Relaxed structures: Zr3Cd on amorphous SiO2

The learned potential PET-MAD made the oxide and the electrode by melting and quenching. DFT then relaxed the atoms toward forces of 0.1 eV/Å.

A periodic stack of oxide and electrode (Cd13O68Si34Zr40), relaxed in r2SCAN:
155
Lattice="10.5 0 0 0 10.5 0 0 0 26.9944" pbc="T T T"
O 4.908 5.086 0.363
Si 3.083 8.206 0.401
O 8.938 3.53 0.629
Si 4.718 3.522 0.711
O 6.216 2.888 0.761
Si 10.35 4.353 0.798
O 1.123 3.37 1.037
Si 5.516 6.459 0.953
O 6.669 9.694 0.95
O 4.284 7.472 1.201
Si 7.695 2.86 1.462
O 2.252 9.056 1.482
O 8.052 1.317 1.766
O 2.236 1.141 1.889
O 3.722 3.359 1.998
Si 2.2 2.74 2.071
O 10.159 5.34 2.068
Si 7.414 10.389 2.208
O 6.411 6.101 2.257
Si 1.992 10.2 2.58
O 8.553 9.357 2.676
O 7.499 3.693 2.836
O 0.492 10.074 3.139
O 6.341 0.131 3.391
Si 7.048 5.136 3.393
Si 9.952 5.983 3.538
O 10.286 7.554 3.49
O 1.657 3.083 3.552
Si 9.814 9.094 3.655
O 2.994 10.051 3.847
O 8.396 5.796 4.012
O 4.252 7.112 4.142
O 5.818 4.892 4.443
O 0.518 5.269 4.545
Si 1.649 4.135 4.762
O 3.144 4.762 4.913
Si 4.463 5.649 4.867
Si 6.188 10.439 4.995
O 9.415 9.38 5.178
O 6.005 8.818 5.285
O 4.766 0.616 5.436
Si 3.304 10.416 5.387
Si 4.686 7.938 5.506
O 7.463 0.524 5.761
O 10.002 1.27 5.967
O 2.132 0.741 6.079
O 1.349 3.273 6.093
O 3.504 8.906 6.122
Si 8.953 -0.001 6.323
O 4.773 6.463 6.322
Si 0.923 1.745 6.538
Cd 8.11 6.642 7.869
O 0.913 1.948 8.131
Zr 5.259 5.65 8.483
Zr 3.305 8.252 8.542
Cd 9.054 9.283 8.605
Zr 2.175 3.549 8.888
Zr 0.684 6.465 9.131
Cd 4.008 0.411 9.45
Zr 8.006 4.104 9.365
Zr 6.955 0.883 9.668
Zr 10.163 1.645 9.833
Zr 5.92 8.207 9.803
Zr 5.067 3.162 10.231
Zr 1.067 9.237 10.323
Zr 3.29 5.997 10.695
Zr 8.812 7.115 10.72
Zr 0.329 4.239 11.228
Zr 2.23 1.646 11.444
Zr 6.191 5.62 11.543
Cd 8.729 10.06 11.682
Zr 3.592 8.88 11.773
Zr 7.818 2.738 11.861
Zr 5.241 1.019 12.424
Zr 0.924 6.896 12.508
Zr 6.404 8.341 12.806
Zr 3.38 3.856 12.937
Zr 10.377 1.727 13.206
Zr 1.302 9.779 13.344
Zr 8.772 5.423 13.353
Zr 3.863 6.615 13.876
Zr 7.478 0.669 14.242
Zr 6.146 3.72 14.185
Zr 9.112 8.292 14.399
Zr 1.05 4.447 14.519
Zr 2.63 1.629 14.847
Zr 4.669 9.608 14.785
Zr 8.9 3.01 15.428
Zr 6.745 6.621 15.355
Zr 1.358 7.746 15.572
Zr 10.235 0.173 16.018
Zr 3.751 4.335 16.1
Zr 5.313 1.629 16.354
Zr 9.499 5.615 16.434
Zr 7.251 9.558 16.663
Cd 4.184 7.536 16.931
Cd 2.613 10.22 17.094
Cd 0.988 2.837 17.185
Cd 6.754 4.147 17.318
Zr 9.533 8.076 17.54
Cd 1.751 5.778 17.78
Cd 8.24 1.563 17.94
Cd 6.809 6.993 18.407
Cd 5.246 9.941 18.727
Cd 4.469 5.143 18.855
O 10.049 7.768 19.756
O 0.462 2.278 20.363
O 10.403 5.072 20.594
O 1.237 10.051 20.654
Si 0.154 8.839 20.907
Si 9.895 6.562 20.959
Si 10.386 3.56 21.23
Si 1.163 1.093 21.278
O 9.323 9.545 21.494
O 8.873 3.184 21.591
O 8.394 6.502 21.57
O 2.537 1.819 21.792
O 0.418 7.509 21.88
O 6.322 2.942 22.236
O 3.309 7.073 22.237
O 6.075 7.685 22.427
O 0.229 0.904 22.611
Si 7.849 2.461 22.592
O 0.81 3.631 22.57
O 3.251 4.449 22.619
O 8.06 0.887 22.747
Si 9.394 0.002 22.793
Si 2.333 3.11 22.802
Si 7.357 6.747 22.809
Si 4.59 7.683 23.091
O 6.66 5.386 23.302
Si 3.099 5.882 23.387
Si 6.375 3.852 23.622
O 4.239 9.148 23.662
O 8.206 7.391 24.016
O 7.813 3.18 24.081
O 9.541 9.672 24.143
O 4.385 6.491 24.241
O 2.657 2.564 24.285
O 1.831 5.8 24.391
O 5.134 3.507 24.565
Si 9.21 8.293 24.903
O 4.585 0.885 24.951
Si 4.059 2.394 25.065
Si 4.624 9.787 25.101
O 0.069 7.52 25.206
O 6.141 9.335 25.42
Si 1.08 6.385 25.718
O 8.52 8.697 26.304
O 3.644 9.232 26.263
O 0.23 5.226 26.475
O 3.83 2.752 26.606
O 2.151 7.069 26.717
Si 6.956 8.735 26.679
O 6.507 7.199 26.915

A periodic stack of oxide and electrode (Cd13O68Si34Zr40), relaxed in r2SCAN:
155
Lattice="10.5 0 0 0 10.5 0 0 0 27.6998" pbc="T T T"
O 4.653 1.482 0.108
O 7.74 8.56 0.647
Si 9.108 7.691 0.828
O 2.569 0.291 1.104
Si 6.244 8.956 1.076
O 10.067 8.752 1.536
Si 5.206 1.356 1.615
O 9.274 6.335 1.744
O 6.01 10.457 1.748
O 5.939 7.754 2.095
O 5.812 2.789 2.185
O 0.423 0.476 2.31
O 1.397 6.103 2.397
O 3.541 4.416 2.477
Si 2.027 0.788 2.593
O 3.876 1.643 2.665
Si 10.344 5.742 2.833
Si 9.985 9.783 2.752
Si 4.439 3.196 3.045
O 10.279 4.126 2.976
Si 2.775 5.707 3.162
O 8.51 10.358 3.221
O 1.604 2.242 3.301
O 3.859 6.899 3.271
Si 5.378 7.378 3.528
O 2.531 10.156 3.683
Si 0.243 2.896 3.941
O 0.065 9.029 4.061
O 9.378 2.068 4.264
O 9.978 6.329 4.298
O 6.271 6.295 4.369
O 5.527 8.733 4.414
Si 8.418 0.792 4.575
O 4.663 3.468 4.6
O 2.355 5.403 4.679
O 6.861 1.174 4.977
Si 2.831 10.113 5.268
O 4.001 0.765 5.424
O 0.814 3.367 5.393
Si 10.436 9.428 5.619
O 9.158 10.436 5.768
Si 1.702 4.606 5.917
Si 9.842 6.475 5.905
Si 5.538 1.024 5.975
Si 6.636 6.153 5.967
O 3.545 8.794 5.963
Si 5.172 8.763 5.992
O 1.364 10.163 6.034
Si 4.641 3.753 6.212
O 8.247 6.094 6.221
O 10.118 8.02 6.371
O 5.732 4.922 6.507
O 0.558 5.587 6.594
O 3.09 4.092 6.695
O 5.961 7.509 6.708
O 5.834 10.072 6.711
O 5.3 2.385 6.834
Zr 6.33 8.499 9.02
Cd 7.538 1.067 9.116
Cd 9.563 9.312 9.177
Zr 1.767 0.48 9.369
Cd 7.961 3.942 9.527
Cd 5.491 5.588 9.981
Cd 0.722 6.604 10.117
Zr 1.801 3.683 10.293
Zr 3.088 8.552 10.4
Zr 4.911 0.359 10.467
Zr 10.029 1.775 10.602
Zr 8.23 6.908 10.579
Cd 4.525 3.218 11.551
Zr 7.754 9.969 11.691
Zr 0.308 9.275 11.834
Zr 3.191 5.865 11.921
Zr 5.659 7.879 11.924
Zr 9.634 4.472 12.008
Zr 2.314 1.124 12.107
Zr 7.404 2.366 12.396
Zr 6.45 5.265 13.229
Zr 5.184 0.194 13.367
Zr 0.754 6.561 13.529
Zr 8.396 7.547 13.45
Zr 2.982 8.72 13.511
Cd 10.059 1.442 13.573
Zr 1.642 3.679 13.673
Zr 4.872 2.858 14.459
Zr 7.715 0.11 14.9
Zr 3.495 5.785 14.925
Zr 8.888 4.076 15.002
Zr 2.262 1.029 15.09
Zr 0.124 9.229 15.085
Zr 5.712 8.041 15.154
Zr 8.448 7.165 16.295
Zr 4.919 0.148 16.447
Zr 0.822 5.786 16.422
Zr 5.94 5.209 16.493
Zr 2.859 8.41 16.556
Zr 9.905 1.391 16.741
Zr 6.915 2.389 16.818
Zr 3.476 3.382 16.967
Cd 2.161 0.603 18.043
Zr 7.712 10.036 18.008
Zr 8.61 5.149 18.135
Cd 0.106 8.282 18.065
Zr 3.237 5.998 18.246
Zr 5.907 7.653 18.254
Cd 0.708 3.561 18.437
Cd 5.396 1.18 19.22
Zr 5.689 4.424 19.249
Cd 8.34 2.453 19.377
Cd 3.156 2.754 19.815
O 7.561 9.93 20.106
Si 10.494 8.907 20.475
O 6.583 7.619 20.841
O 0.013 0.034 20.9
O 1.374 8.414 21.254
Si 7.692 8.854 21.26
O 9.212 8.292 21.381
O 5.022 5.48 21.62
O 2.47 6.036 21.596
O 4.068 8.009 21.697
Si 5.412 7.096 21.843
Si 2.495 7.629 22.012
O 0.795 2.223 22.077
Si 0.268 0.698 22.318
O 3.05 3.592 22.291
Si 3.578 5.119 22.353
O 7.207 9.313 22.767
Si 1.65 3.182 23.045
O 9.51 0.576 23.404
O 5.945 7.177 23.37
O 1.266 10.404 23.39
O 0.831 4.521 23.464
O 2.276 7.703 23.626
O 3.727 5.572 23.909
Si 6.67 8.469 24.041
O 2.039 2.428 24.411
Si 0.042 10.373 24.501
Si 2.907 6.719 24.747
O 9.79 6.136 24.822
O 5.591 9.305 24.929
Si 0.505 5.072 24.97
O 7.831 7.919 25.025
O 10.224 8.89 25.039
Si 9.349 7.579 25.45
O 1.76 5.921 25.565
O 0.26 0.945 25.713
Si 1.162 2.304 25.771
O 3.779 7.591 25.78
O 0.32 3.713 25.89
Si 4.507 9.004 26.102
O 3.42 10.211 26.3
O 2.235 2.083 26.95
O 9.537 7.327 27.031
Si 3.182 0.864 27.428
O 5.27 8.853 27.512
